Relaxed structures: P6/mmm ZrB2(10-11) on Ia-3 Y2O3(110)

6 cells of ZrB2(10-11) on 1 of Y2O3(110), with [1-210] along [1-1-1]; the film is strained by −3.4% and −3.6% in the plane and +0.6% along its normal. The learned potential PET-MAD placed the film on the substrate, for up to three pairs of terminations. DFT then relaxed up to 6 Å on each side of the interface, with the rest of the substrate held and the rest of the film rigid, and the same atoms of each slab alone.

The interface (72 B, 60 O, 40 Y and 36 Zr atoms), relaxed in r2SCAN+rVV10:
208
Lattice="9.167 0 0 -3.0557 8.6428 0 0 0 44.8" pbc="T T F"
O 0.858 4.26 7.093
O 3.828 2.338 7.157
Y 4.315 0.217 7.282
O 6.652 5.924 7.312
O 2.449 6.985 7.354
Y 1.542 2.227 7.461
Y 4.61 6.529 7.489
Y -1.24 4.171 7.636
O 2.268 0.02 7.701
O -0.659 1.963 7.664
Y 1.724 5.346 8.803
O 5.252 7.834 9.037
O 5.252 0.819 9.102
O 4.039 5.229 9.08
Y -1.715 7.266 9.113
Y 4.409 2.998 9.192
O 6.603 3.384 9.334
O -0.465 5.402 9.336
Y 7.477 1.26 9.44
O 2.087 3.108 9.379
O -0.732 8.544 10.749
O 2.057 6.441 10.824
Y 4.379 6.633 10.87
O -0.462 2.312 11.016
Y 4.58 0.002 11.102
Y -1.515 4.332 11.088
O 6.586 6.342 11.15
Y 1.736 2.026 11.319
O 4.054 2.213 11.32
O 6.852 0.077 11.412
Y -1.329 7.422 12.709
O 6.584 3.242 12.789
O 4.05 5.587 12.797
O -0.473 5.26 12.87
Y 7.838 1.361 12.952
O 2.061 3.468 13.035
Y 1.726 5.683 12.952
O 0.862 0.806 13.116
O 0.861 7.841 13.108
Y 4.385 3.381 13.196
O 3.917 8.638 14.504
Y 7.441 4.462 14.58
O -2.329 6.713 14.586
O 3.783 1.839 14.742
Y 1.528 2.161 14.824
Y 4.583 6.482 14.824
O -0.727 2.482 14.905
O 5.25 4.326 15.143
O 2.329 6.251 15.062
Y 1.726 8.502 15.067
Y 7.838 0.94 16.452
O 2.194 3.515 16.531
O -0.862 5.123 16.54
O 0.994 0.853 16.612
Y 4.385 2.96 16.695
Y -1.726 7.282 16.695
O 0.473 7.704 16.777
O 5.638 1.08 16.859
Y 1.329 5.542 16.938
O 5.117 7.377 16.85
O 5.385 4.231 18.247
O 8.173 2.119 18.328
Y 1.329 2.301 18.323
O 2.583 6.624 18.485
Y 4.583 0 18.566
O 3.529 2.018 18.647
Y -1.528 4.321 18.566
Y 4.782 6.342 18.809
O -2.061 6.524 18.804
O 0.727 4.412 18.885
Y 4.774 3.129 20.195
O 0.993 1.275 20.296
O 0.457 7.536 20.272
O 5.614 0.95 20.363
Y 7.795 1.349 20.384
Y 1.775 5.668 20.456
O 5.119 7.791 20.518
O 6.966 3.533 20.552
O 3.944 5.151 20.614
Y -1.756 7.692 20.664
Y 4.334 0.125 22.045
O 3.653 2.334 21.989
O 1.01 4.322 22.102
O 6.858 6.165 22.22
Y 1.449 2.11 22.258
O 2.366 6.877 22.346
O 8.417 2.019 22.419
Y -1.272 4.214 22.522
Y 4.594 6.507 22.453
O -0.889 8.642 22.646
O 3.872 4.998 23.944
O 5.375 8.073 23.919
O 5.156 0.704 24.041
Y 4.32 2.87 24.04
O 6.41 3.478 23.98
Y 1.755 5.556 23.988
Y 7.262 1.324 24.127
Y -1.684 7.179 24.094
O -0.456 5.174 24.365
O 2.044 3.306 25.073
Zr 6.642 4.249 26.149
B 2.009 2.375 26.226
Zr 5.039 0.041 26.31
B 8.141 2.376 26.331
B 0.443 6.841 26.33
B 6.612 6.723 26.438
B 3.524 6.821 26.366
B 5.055 2.528 26.453
Zr 0.409 4.313 26.495
Zr 3.524 4.377 26.6
Zr 5.126 8.546 26.571
B 1.981 6.237 26.828
Zr -1.038 8.633 26.753
B 0.488 1.873 26.942
B 3.538 1.909 26.945
B 6.591 1.865 26.9
B 5.06 6.178 26.948
B -1.062 6.198 27.001
B 0.476 0.797 28.431
B 3.548 0.804 28.418
B 6.578 0.773 28.378
B -1.071 5.082 28.393
B 1.98 5.101 28.377
B 5.076 5.103 28.397
Zr 2.007 2.681 28.778
Zr 5.07 2.688 28.797
Zr 8.101 2.671 28.753
Zr 0.48 6.995 28.792
Zr 3.515 6.992 28.78
Zr 6.583 7.001 28.828
B 5.063 0.244 29.118
B 8.106 0.243 29.121
B 0.463 4.56 29.109
B 3.529 4.569 29.109
B 6.585 4.565 29.129
B 2.009 0.256 29.159
B 0.47 3.475 30.6
B 3.527 3.48 30.605
B 6.586 3.479 30.609
B -1.049 7.8 30.616
B 2.002 7.803 30.608
B 5.05 7.802 30.611
Zr 0.471 1.045 30.973
Zr 3.531 1.046 30.971
Zr 6.583 1.047 30.963
Zr -1.055 5.362 30.966
Zr 1.996 5.364 30.964
Zr 5.059 5.367 30.971
B 2.001 2.938 31.335
B 5.057 2.938 31.335
B 8.113 2.938 31.335
B 0.473 7.259 31.335
B 3.529 7.259 31.335
B 6.585 7.259 31.335
B 2.001 1.857 32.793
B 5.057 1.857 32.793
B 8.113 1.857 32.793
B 0.473 6.178 32.793
B 3.529 6.178 32.793
B 6.585 6.178 32.793
Zr 0.473 3.76 33.152
Zr 3.529 3.76 33.152
Zr 6.584 3.76 33.152
Zr -1.055 8.081 33.152
Zr 2.001 8.081 33.152
Zr 5.057 8.081 33.152
B 0.473 1.328 33.508
B 3.529 1.328 33.508
B 6.585 1.328 33.508
B -1.055 5.649 33.508
B 2.001 5.649 33.508
B 5.057 5.649 33.508
B 0.474 0.251 34.987
B 3.529 0.251 34.987
B 6.585 0.251 34.987
B -1.054 4.572 34.987
B 2.002 4.572 34.987
B 5.057 4.572 34.987
Zr 2.002 2.139 35.304
Zr 5.058 2.139 35.304
Zr 8.113 2.139 35.304
Zr 0.474 6.461 35.304
Zr 3.53 6.461 35.304
Zr 6.585 6.461 35.304
B 0.474 4.03 35.69
B 3.529 4.03 35.69
B 6.585 4.03 35.69
B -1.054 8.351 35.69
B 2.001 8.351 35.69
B 5.057 8.351 35.69
B 0.475 2.916 37.228
B 3.53 2.916 37.228
B 6.586 2.916 37.228
B -1.053 7.237 37.228
B 2.003 7.237 37.228
B 5.058 7.237 37.228
Zr 0.474 0.495 37.501
Zr 3.53 0.495 37.501
Zr 6.586 0.495 37.501
Zr -1.054 4.817 37.501
Zr 2.002 4.817 37.501
Zr 5.058 4.817 37.501
B 2.003 2.33 37.745
B 5.059 2.33 37.745
B 8.114 2.33 37.745
B 0.475 6.651 37.745
B 3.531 6.651 37.745
B 6.586 6.651 37.745

The strained slab of P6/mmm ZrB2(10-11) alone (72 B and 36 Zr atoms), relaxed in r2SCAN+rVV10:
108
Lattice="9.167 0 0 -3.0557 8.6428 0 0 0 25.6" pbc="T T F"
B 2.005 2.569 7.112
B 5.06 2.569 7.112
B 8.116 2.569 7.112
B 0.477 6.89 7.112
B 3.532 6.89 7.112
B 6.588 6.89 7.112
Zr 2.001 0.057 7.286
Zr 5.057 0.057 7.286
Zr 8.113 0.057 7.286
Zr 0.474 4.379 7.286
Zr 3.529 4.379 7.286
Zr 6.585 4.379 7.286
B 0.47 1.971 7.652
B 3.526 1.971 7.652
B 6.581 1.971 7.652
B -1.057 6.293 7.652
B 1.998 6.293 7.652
B 5.054 6.293 7.652
B 0.473 0.839 9.13
B 3.529 0.839 9.13
B 6.584 0.839 9.13
B -1.055 5.161 9.13
B 2.001 5.161 9.13
B 5.057 5.161 9.13
Zr 2.001 2.728 9.538
Zr 5.057 2.728 9.538
Zr 8.113 2.728 9.538
Zr 0.473 7.05 9.538
Zr 3.529 7.05 9.538
Zr 6.585 7.05 9.538
B 2 0.294 9.85
B 5.055 0.294 9.85
B 8.111 0.294 9.85
B 0.472 4.615 9.85
B 3.528 4.615 9.85
B 6.583 4.615 9.85
B 0.472 3.528 11.347
B 3.528 3.528 11.347
B 6.584 3.528 11.347
B -1.055 7.849 11.347
B 2 7.849 11.347
B 5.056 7.849 11.347
Zr 0.472 1.091 11.7
Zr 3.528 1.091 11.7
Zr 6.583 1.091 11.7
Zr -1.056 5.412 11.7
Zr 2 5.412 11.7
Zr 5.056 5.412 11.7
B 1.999 2.985 12.071
B 5.055 2.985 12.071
B 8.111 2.985 12.071
B 0.472 7.306 12.071
B 3.527 7.306 12.071
B 6.583 7.306 12.071
B 1.999 1.904 13.529
B 5.055 1.904 13.529
B 8.111 1.904 13.529
B 0.472 6.225 13.529
B 3.527 6.225 13.529
B 6.583 6.225 13.529
Zr 0.471 3.807 13.889
Zr 3.527 3.807 13.889
Zr 6.583 3.807 13.889
Zr -1.057 8.128 13.889
Zr 1.999 8.128 13.889
Zr 5.055 8.128 13.889
B 0.471 1.375 14.245
B 3.527 1.375 14.245
B 6.583 1.375 14.245
B -1.056 5.696 14.245
B 1.999 5.696 14.245
B 5.055 5.696 14.245
B 0.472 0.298 15.724
B 3.528 0.298 15.724
B 6.584 0.298 15.724
B -1.056 4.619 15.724
B 2 4.619 15.724
B 5.056 4.619 15.724
Zr 2 2.186 16.041
Zr 5.056 2.186 16.041
Zr 8.111 2.186 16.041
Zr 0.472 6.508 16.041
Zr 3.528 6.508 16.041
Zr 6.584 6.508 16.041
B 0.472 4.077 16.426
B 3.528 4.077 16.426
B 6.583 4.077 16.426
B -1.056 8.398 16.426
B 2 8.398 16.426
B 5.056 8.398 16.426
B 0.473 2.963 17.964
B 3.529 2.963 17.964
B 6.585 2.963 17.964
B -1.055 7.284 17.964
B 2.001 7.284 17.964
B 5.057 7.284 17.964
Zr 0.472 0.542 18.238
Zr 3.528 0.542 18.238
Zr 6.584 0.542 18.238
Zr -1.055 4.864 18.238
Zr 2 4.864 18.238
Zr 5.056 4.864 18.238
B 2.001 2.376 18.482
B 5.057 2.376 18.482
B 8.113 2.376 18.482
B 0.473 6.698 18.482
B 3.529 6.698 18.482
B 6.585 6.698 18.482

The interface (72 B, 60 O, 40 Y and 36 Zr atoms), relaxed in r2SCAN+rVV10:
208
Lattice="9.167 0 0 -3.0557 8.6428 0 0 0 44.8" pbc="T T F"
O 5.155 0.825 7.064
Y 1.737 5.123 7.112
O 5.423 8.007 7.078
O 3.927 5.138 7.152
Y 4.38 2.929 7.312
O -0.431 5.522 7.274
Y -1.753 7.263 7.326
O 2.05 3.072 7.398
Y 7.308 1.183 7.485
O 6.492 3.27 7.46
Y 4.395 6.605 8.69
O -0.757 8.548 8.69
O 2.039 6.404 8.821
Y -1.496 4.283 8.941
O -0.489 2.272 8.975
Y 1.501 8.625 9.008
O 6.604 6.33 9.096
O 6.793 0.095 9.343
Y 1.686 2.013 9.293
O 4.019 2.173 9.336
O 4.067 5.609 10.733
Y -1.328 7.403 10.707
O 6.594 3.25 10.754
O -0.473 5.261 10.838
Y 7.82 1.367 10.917
Y 1.728 5.679 10.937
O 2.052 3.471 11.004
O 0.85 0.788 11.092
O 0.835 7.836 11.079
Y 4.398 3.394 11.158
Y 7.441 4.462 12.543
O -2.329 6.713 12.548
O 3.917 8.638 12.467
O 3.783 1.839 12.705
Y 1.528 2.161 12.786
Y 4.583 6.482 12.786
O -0.727 2.482 12.868
O 2.329 6.251 13.024
Y 1.726 8.502 13.03
O 5.25 4.326 13.105
Y 7.838 0.94 14.414
O 2.194 3.515 14.494
O -0.862 5.123 14.502
O 0.994 0.853 14.575
Y 4.385 2.96 14.658
Y -1.726 7.282 14.658
O 0.473 7.704 14.74
O 5.638 1.08 14.821
O 5.117 7.377 14.813
Y 1.329 5.542 14.901
O 5.385 4.231 16.209
O 8.173 2.119 16.291
Y 1.329 2.301 16.285
O 2.583 6.624 16.447
Y 4.583 0 16.529
Y -1.528 4.321 16.529
O 3.529 2.018 16.61
O 0.727 4.412 16.848
Y 4.782 6.342 16.772
O -2.061 6.524 16.767
O 0.994 1.265 18.244
Y 4.782 3.101 18.157
O 0.473 7.563 18.236
O 5.638 0.939 18.317
Y 7.838 1.361 18.4
Y 1.726 5.683 18.4
O 5.117 7.789 18.482
O 6.973 3.52 18.555
O 3.917 5.128 18.564
Y -1.726 7.703 18.643
Y 4.385 0.119 20.043
O 3.82 2.357 20.037
O 0.862 4.316 19.952
Y 1.572 2.163 20.239
O 6.825 6.167 20.207
Y 4.569 6.491 20.262
O 2.323 6.79 20.351
O 8.465 1.918 20.504
Y -1.319 4.202 20.513
O -0.883 8.638 20.552
O 4.072 5.082 21.941
Y 1.746 5.255 21.934
O 5.391 0.803 22.001
Y 4.449 2.921 22.148
O 5.169 7.771 22.105
O 6.64 3.403 22.236
Y -1.745 7.241 22.201
Y 7.555 1.27 22.348
O 2.106 3.032 22.254
O -0.452 5.403 22.322
O -0.542 8.592 23.37
Y 4.447 6.322 23.709
O 2.25 6.574 23.652
O -0.446 2.267 23.86
Y 1.497 8.587 23.907
Y 1.749 1.827 24.038
Y -1.442 4.373 24.033
O 6.585 6.278 24.117
O 4.066 2.18 24.224
O 4.221 7.993 25.215
B 7.317 0.247 26.349
Zr 4.266 2.619 26.314
B 1.217 0.233 26.43
B 5.836 4.444 26.376
B -0.298 4.536 26.421
B 2.716 4.461 26.401
B 4.275 0.118 26.487
Zr 5.871 6.963 26.53
Zr 2.741 6.934 26.643
Zr 7.359 2.631 26.712
Zr -0.326 6.973 26.657
Zr 1.181 2.678 26.835
B 4.283 5.037 26.88
B 8.867 0.741 27.044
B 2.745 0.771 26.988
B 5.786 0.753 27.021
B 1.223 5.091 27
B 7.337 5.069 27.013
B 4.293 6.174 28.427
B -0.326 1.833 28.524
B 2.772 1.863 28.483
B 5.789 1.852 28.464
B -1.84 6.182 28.473
B 1.219 6.17 28.485
Zr 5.796 4.282 28.84
Zr -0.311 4.288 28.873
Zr 2.77 4.285 28.859
Zr -1.827 8.612 28.866
Zr 1.224 8.603 28.885
Zr 4.27 8.593 28.854
B 1.226 2.392 29.231
B 4.279 2.398 29.205
B 7.32 2.39 29.209
B -0.307 6.719 29.189
B 2.753 6.711 29.174
B 5.807 6.714 29.18
B 1.225 3.483 30.69
B 4.281 3.481 30.683
B 7.325 3.484 30.683
B -0.306 7.804 30.688
B 2.754 7.802 30.68
B 5.803 7.802 30.679
Zr -0.309 1.594 31.047
Zr 5.805 1.591 31.041
Zr -1.833 5.918 31.032
Zr 1.221 5.915 31.044
Zr 4.28 5.913 31.029
Zr 2.754 1.593 31.054
B -0.306 4.023 31.41
B 2.75 4.023 31.41
B 5.805 4.023 31.41
B -1.834 8.345 31.41
B 1.222 8.345 31.41
B 4.278 8.345 31.41
B 1.222 0.783 32.868
B 4.278 0.783 32.868
B 7.333 0.783 32.868
B -0.306 5.104 32.868
B 2.75 5.104 32.868
B 5.805 5.104 32.868
Zr 1.222 3.201 33.227
Zr 4.278 3.201 33.227
Zr 7.333 3.201 33.227
Zr -0.306 7.523 33.227
Zr 2.75 7.523 33.227
Zr 5.806 7.523 33.227
B -0.306 1.312 33.584
B 2.75 1.312 33.584
B 5.806 1.312 33.584
B -1.834 5.633 33.584
B 1.222 5.633 33.584
B 4.278 5.633 33.584
B -0.306 2.389 35.063
B 2.749 2.389 35.063
B 5.805 2.389 35.063
B -1.834 6.71 35.063
B 1.221 6.71 35.063
B 4.277 6.71 35.063
Zr 1.221 0.5 35.379
Zr 4.277 0.5 35.379
Zr 7.333 0.5 35.379
Zr -0.307 4.822 35.379
Zr 2.749 4.822 35.379
Zr 5.805 4.822 35.379
B 1.222 2.932 35.765
B 4.277 2.932 35.765
B 7.333 2.932 35.765
B -0.306 7.253 35.765
B 2.749 7.253 35.765
B 5.805 7.253 35.765
B 1.22 4.045 37.303
B 4.276 4.045 37.303
B 7.332 4.045 37.303
B -0.307 8.367 37.303
B 2.748 8.367 37.303
B 5.804 8.367 37.303
Zr -0.307 2.145 37.577
Zr 2.749 2.145 37.577
Zr 5.805 2.145 37.577
Zr -1.835 6.466 37.577
Zr 1.221 6.466 37.577
Zr 4.277 6.466 37.577
B 1.22 0.31 37.821
B 4.276 0.31 37.821
B 7.331 0.31 37.821
B -0.308 4.632 37.821
B 2.748 4.632 37.821
B 5.804 4.632 37.821
